Relaxed structures: Fm-3m Ir(110) on F-43m BAs(110)

3 cells of Ir(110) on 2 of BAs(110), with [1-1-2] along [001]; the film is strained by +1.8% and +1.8% in the plane and −0.7% along its normal. The learned potential PET-MAD placed the film on the substrate, for up to three pairs of terminations. DFT then relaxed up to 6 Å on each side of the interface, with the rest of the substrate held and the rest of the film rigid, and the same atoms of each slab alone.

The strained slab of Fm-3m Ir(110) alone (Ir27), relaxed in r2SCAN+rVV10:
27
Lattice="0 4.7805 0 -6.7606 0 0 0 0 24" pbc="T T F"
Ir -1.889 0.34 6.779
Ir -4.142 1.933 6.779
Ir -6.396 3.526 6.779
Ir -6.395 1.136 7.932
Ir -1.888 2.729 7.932
Ir -4.141 4.323 7.932
Ir -1.888 0.339 9.335
Ir -4.142 1.933 9.335
Ir -6.395 3.526 9.335
Ir -6.396 1.136 10.681
Ir -1.889 2.73 10.681
Ir -4.142 4.323 10.681
Ir -1.889 0.339 12.005
Ir -4.142 1.933 12.005
Ir -6.395 3.526 12.005
Ir -6.396 1.136 13.319
Ir -1.889 2.729 13.319
Ir -4.143 4.323 13.319
Ir -1.889 0.341 14.684
Ir -4.142 1.934 14.684
Ir -6.396 3.528 14.684
Ir -6.393 1.136 16.088
Ir -1.886 2.73 16.088
Ir -4.14 4.323 16.088
Ir -1.884 0.338 17.247
Ir -4.138 1.931 17.247
Ir -6.392 3.525 17.247
